Relaxed structures from a DFT study of CCHCHCO adsorbed on Ni(111)

They can include metastable forms and reference structures, such as a clean host or a free molecule. Learned potentials proposed many of the starting structures, and made any amorphous part.

A slab (C4H2Ni64O, net moment 37.2 μB), relaxed in rev-vdW-DF2 with the first 32 atoms held:
71
Lattice="9.8909 0 0 -4.9455 8.5658 0 0 0 22.5" pbc="T T F"
Ni 0 0 6
Ni 2.473 0 6
Ni 4.946 0 6
Ni 7.418 0 6
Ni -1.236 2.141 6
Ni 1.236 2.141 6
Ni 3.709 2.141 6
Ni 6.182 2.141 6
Ni -2.473 4.283 6
Ni 0 4.283 6
Ni 2.473 4.283 6
Ni 4.946 4.283 6
Ni -3.709 6.424 6
Ni -1.236 6.424 6
Ni 1.236 6.424 6
Ni 3.709 6.424 6
Ni 0 1.428 8.019
Ni 2.473 1.428 8.019
Ni 4.946 1.428 8.019
Ni 7.418 1.428 8.019
Ni -1.236 3.569 8.019
Ni 1.236 3.569 8.019
Ni 3.709 3.569 8.019
Ni 6.182 3.569 8.019
Ni -2.473 5.71 8.019
Ni 0 5.71 8.019
Ni 2.473 5.71 8.019
Ni 4.946 5.71 8.019
Ni -3.709 7.852 8.019
Ni -1.236 7.852 8.019
Ni 1.236 7.852 8.019
Ni 3.709 7.852 8.019
Ni 1.235 0.716 10.015
Ni 3.697 0.728 9.998
Ni 6.19 0.714 10.023
Ni 8.657 0.717 10.024
Ni 2.469 2.864 10.021
Ni -1.226 5.004 10.045
Ni 1.238 5.002 10.032
Ni 3.719 4.991 10.027
Ni 6.195 4.99 10.03
Ni 0.009 7.139 10.014
Ni 2.478 7.128 10.034
Ni 4.956 7.134 10.027
Ni 4.967 2.843 10.051
Ni 7.419 2.843 10.079
Ni -0.022 2.851 10.062
Ni -2.445 7.129 10.055
Ni 2.431 0.018 12.003
Ni 4.86 0.086 11.986
Ni 1.256 2.147 12.017
Ni 3.676 2.193 12.014
Ni -2.459 4.313 12.031
Ni 0.024 4.27 12.025
Ni 2.491 4.292 12.027
Ni 4.97 4.283 12.031
Ni -3.679 6.417 12.036
Ni 3.747 6.404 12.022
Ni -4.914 8.539 12.007
Ni 2.522 8.532 12.035
Ni 1.297 6.417 12.116
Ni -1.189 2.15 12.154
Ni 6.159 2.106 12.168
Ni -1.184 6.43 12.185
C 0.143 7.271 13.234
C 7.208 1.015 13.568
O 8.196 1.713 14.005
C 0.04 8.421 14.073
C 5.93 0.921 14.23
H -0.86 8.503 14.695
H 5.737 1.655 15.022

A slab (C4H2Ni64O, net moment 37.5 μB), relaxed in rev-vdW-DF2 with the first 32 atoms held:
71
Lattice="9.8909 0 0 -4.9455 8.5658 0 0 0 22.5" pbc="T T F"
Ni 0 0 6
Ni 2.473 0 6
Ni 4.946 0 6
Ni 7.418 0 6
Ni -1.236 2.141 6
Ni 1.236 2.141 6
Ni 3.709 2.141 6
Ni 6.182 2.141 6
Ni -2.473 4.283 6
Ni 0 4.283 6
Ni 2.473 4.283 6
Ni 4.946 4.283 6
Ni -3.709 6.424 6
Ni -1.236 6.424 6
Ni 1.236 6.424 6
Ni 3.709 6.424 6
Ni 0 1.428 8.019
Ni 2.473 1.428 8.019
Ni 4.946 1.428 8.019
Ni 7.418 1.428 8.019
Ni -1.236 3.569 8.019
Ni 1.236 3.569 8.019
Ni 3.709 3.569 8.019
Ni 6.182 3.569 8.019
Ni -2.473 5.71 8.019
Ni 0 5.71 8.019
Ni 2.473 5.71 8.019
Ni 4.946 5.71 8.019
Ni -3.709 7.852 8.019
Ni -1.236 7.852 8.019
Ni 1.236 7.852 8.019
Ni 3.709 7.852 8.019
Ni 3.701 0.708 10.04
Ni 6.189 0.718 10.021
Ni 0.005 2.847 10.024
Ni 2.48 2.85 10.021
Ni 4.954 2.866 10.033
Ni 7.425 2.854 10.028
Ni -1.235 4.997 10.024
Ni 1.246 4.996 10.026
Ni 3.721 4.997 10.025
Ni 6.191 5.004 10.044
Ni 0 7.14 10.018
Ni 2.481 7.141 10.024
Ni 4.958 7.137 10.041
Ni 1.235 0.695 10.061
Ni 8.675 0.701 10.052
Ni -2.48 7.135 10.052
Ni 4.974 0.002 12.009
Ni 7.391 0.024 12.021
Ni -1.229 2.141 12.029
Ni 6.195 2.14 12.024
Ni 1.234 2.169 12.01
Ni 3.729 2.155 12.01
Ni -2.429 4.261 12.027
Ni 0.011 4.275 12.025
Ni 2.455 4.266 12.018
Ni -1.189 6.397 12.008
Ni 1.217 6.425 12.012
Ni 3.627 6.447 12.046
Ni 2.543 0.032 12.092
Ni 4.961 4.232 12.112
Ni 9.854 0.003 12.182
Ni -3.654 6.419 12.193
C 4.861 5.624 13.235
C -3.74 7.812 13.601
O -2.715 8.433 14.027
C 4.166 6.539 14.069
C 4.825 7.818 14.191
H 3.338 6.262 14.728
H 4.562 8.543 14.968

A slab (C4H2Ni64O, net moment 37.7 μB), relaxed in rev-vdW-DF2 with the first 32 atoms held:
71
Lattice="9.8909 0 0 -4.9455 8.5658 0 0 0 22.5" pbc="T T F"
Ni 0 0 6
Ni 2.473 0 6
Ni 4.946 0 6
Ni 7.418 0 6
Ni -1.236 2.141 6
Ni 1.236 2.141 6
Ni 3.709 2.141 6
Ni 6.182 2.141 6
Ni -2.473 4.283 6
Ni 0 4.283 6
Ni 2.473 4.283 6
Ni 4.946 4.283 6
Ni -3.709 6.424 6
Ni -1.236 6.424 6
Ni 1.236 6.424 6
Ni 3.709 6.424 6
Ni 0 1.428 8.019
Ni 2.473 1.428 8.019
Ni 4.946 1.428 8.019
Ni 7.418 1.428 8.019
Ni -1.236 3.569 8.019
Ni 1.236 3.569 8.019
Ni 3.709 3.569 8.019
Ni 6.182 3.569 8.019
Ni -2.473 5.71 8.019
Ni 0 5.71 8.019
Ni 2.473 5.71 8.019
Ni 4.946 5.71 8.019
Ni -3.709 7.852 8.019
Ni -1.236 7.852 8.019
Ni 1.236 7.852 8.019
Ni 3.709 7.852 8.019
Ni 1.234 0.702 10.037
Ni 3.712 0.706 10.018
Ni 6.191 0.713 10.02
Ni 8.667 0.706 10.04
Ni 0.003 2.854 10.023
Ni 2.482 2.856 10.023
Ni 4.95 2.858 10.021
Ni 7.422 2.863 10.035
Ni -1.242 4.995 10.035
Ni 1.238 4.998 10.026
Ni 3.712 5.005 10.031
Ni 6.184 5.001 10.023
Ni 0.003 7.133 10.028
Ni -2.484 7.124 10.051
Ni 2.497 7.126 10.056
Ni 4.95 7.128 10.064
Ni 2.519 0.016 12.012
Ni 4.955 0.001 12.025
Ni 7.393 0.006 12.011
Ni 3.701 2.116 12.012
Ni 6.189 2.116 12.015
Ni -1.234 2.157 12.014
Ni 1.248 2.158 12.012
Ni 4.875 4.229 12.031
Ni 0.007 4.284 12.027
Ni 2.43 4.269 12.016
Ni -1.197 6.437 12.027
Ni 1.235 6.423 12.03
Ni 0.004 0.063 12.089
Ni -2.423 4.261 12.113
Ni 3.683 6.392 12.188
Ni -3.676 6.461 12.198
C 6.199 4.858 13.231
C 4.975 7.083 13.605
O 4.954 8.284 14.025
C 5.059 4.726 14.067
C 4.3 5.945 14.198
H 4.869 3.865 14.715
H 3.542 6.088 14.974

A slab (C4H2Ni64O, net moment 37.5 μB), relaxed in rev-vdW-DF2 with the first 32 atoms held:
71
Lattice="9.8909 0 0 -4.9455 8.5658 0 0 0 22.5" pbc="T T F"
Ni 0 0 6
Ni 2.473 0 6
Ni 4.946 0 6
Ni 7.418 0 6
Ni -1.236 2.141 6
Ni 1.236 2.141 6
Ni 3.709 2.141 6
Ni 6.182 2.141 6
Ni -2.473 4.283 6
Ni 0 4.283 6
Ni 2.473 4.283 6
Ni 4.946 4.283 6
Ni -3.709 6.424 6
Ni -1.236 6.424 6
Ni 1.236 6.424 6
Ni 3.709 6.424 6
Ni 0 1.428 8.019
Ni 2.473 1.428 8.019
Ni 4.946 1.428 8.019
Ni 7.418 1.428 8.019
Ni -1.236 3.569 8.019
Ni 1.236 3.569 8.019
Ni 3.709 3.569 8.019
Ni 6.182 3.569 8.019
Ni -2.473 5.71 8.019
Ni 0 5.71 8.019
Ni 2.473 5.71 8.019
Ni 4.946 5.71 8.019
Ni -3.709 7.852 8.019
Ni -1.236 7.852 8.019
Ni 1.236 7.852 8.019
Ni 3.709 7.852 8.019
Ni 3.715 0.708 10.031
Ni 6.191 0.706 10.026
Ni 8.672 0.716 10.046
Ni 0.002 2.85 10.032
Ni 7.434 2.839 10.015
Ni 4.951 2.855 10.027
Ni -1.236 4.999 10.009
Ni 1.232 4.993 10.03
Ni 3.706 4.995 10.024
Ni 6.176 5.004 10.015
Ni -2.475 7.138 10.04
Ni 0.003 7.13 10.031
Ni 2.486 7.137 10.027
Ni 1.242 0.726 10.06
Ni 2.458 2.843 10.062
Ni 4.967 7.134 10.055
Ni 2.494 0.017 12.032
Ni 7.433 0.005 12.028
Ni 3.731 2.136 12.027
Ni 6.175 2.12 12.015
Ni 7.357 4.248 11.987
Ni 2.488 4.306 12.015
Ni 4.91 4.27 12.02
Ni 1.258 6.437 12.017
Ni 3.727 6.427 12.033
Ni 4.96 8.534 12.027
Ni 0.02 8.564 12.027
Ni -1.256 2.181 12.103
Ni 0.01 4.287 12.05
Ni -1.203 6.449 12.086
Ni 1.262 2.135 12.172
Ni -3.675 6.407 12.202
C -2.35 5.589 13.246
C -0.365 3.364 13.659
O 0.519 2.462 13.947
C -2.029 5.03 14.517
C -1.123 4.006 14.716
H -2.558 5.421 15.396
H -0.931 3.643 15.731

A slab (C4H2Ni64O, net moment 37.1 μB), relaxed in rev-vdW-DF2 with the first 32 atoms held:
71
Lattice="9.8909 0 0 -4.9455 8.5658 0 0 0 22.5" pbc="T T F"
Ni 0 0 6
Ni 2.473 0 6
Ni 4.946 0 6
Ni 7.418 0 6
Ni -1.236 2.141 6
Ni 1.236 2.141 6
Ni 3.709 2.141 6
Ni 6.182 2.141 6
Ni -2.473 4.283 6
Ni 0 4.283 6
Ni 2.473 4.283 6
Ni 4.946 4.283 6
Ni -3.709 6.424 6
Ni -1.236 6.424 6
Ni 1.236 6.424 6
Ni 3.709 6.424 6
Ni 0 1.428 8.019
Ni 2.473 1.428 8.019
Ni 4.946 1.428 8.019
Ni 7.418 1.428 8.019
Ni -1.236 3.569 8.019
Ni 1.236 3.569 8.019
Ni 3.709 3.569 8.019
Ni 6.182 3.569 8.019
Ni -2.473 5.71 8.019
Ni 0 5.71 8.019
Ni 2.473 5.71 8.019
Ni 4.946 5.71 8.019
Ni -3.709 7.852 8.019
Ni -1.236 7.852 8.019
Ni 1.236 7.852 8.019
Ni 3.709 7.852 8.019
Ni 1.242 0.71 10.04
Ni 3.718 0.711 10.028
Ni 8.662 0.708 10.001
Ni 0.012 2.86 10.014
Ni 2.476 2.859 10.035
Ni 4.944 2.855 10.023
Ni 7.403 2.863 9.999
Ni -1.218 4.986 10.045
Ni 6.179 5 10.023
Ni -2.466 7.133 10.028
Ni 0.012 7.133 10.032
Ni 4.948 7.134 10.027
Ni 6.205 0.706 10.056
Ni 1.246 4.992 10.061
Ni 3.689 4.987 10.071
Ni 2.484 7.148 10.052
Ni 3.731 2.117 12.011
Ni 6.158 2.156 12.018
Ni 8.61 2.184 11.969
Ni -2.479 4.302 12.018
Ni 4.97 4.282 12.026
Ni -3.687 6.422 12.026
Ni -1.213 6.414 12.03
Ni 3.733 6.41 12.029
Ni 1.249 6.458 12.029
Ni -2.44 8.55 12.021
Ni 0.024 8.561 12.038
Ni 1.238 2.134 12.054
Ni -0.012 4.242 12.119
Ni -4.9 8.546 12.085
Ni 7.462 0.016 12.202
Ni 2.505 4.292 12.173
C 8.786 0.855 13.235
C 0.88 3.098 13.657
O 1.815 3.937 13.966
C -0.818 1.448 14.502
C 0.09 2.47 14.703
H 8.517 1.081 15.374
H 0.264 2.842 15.718
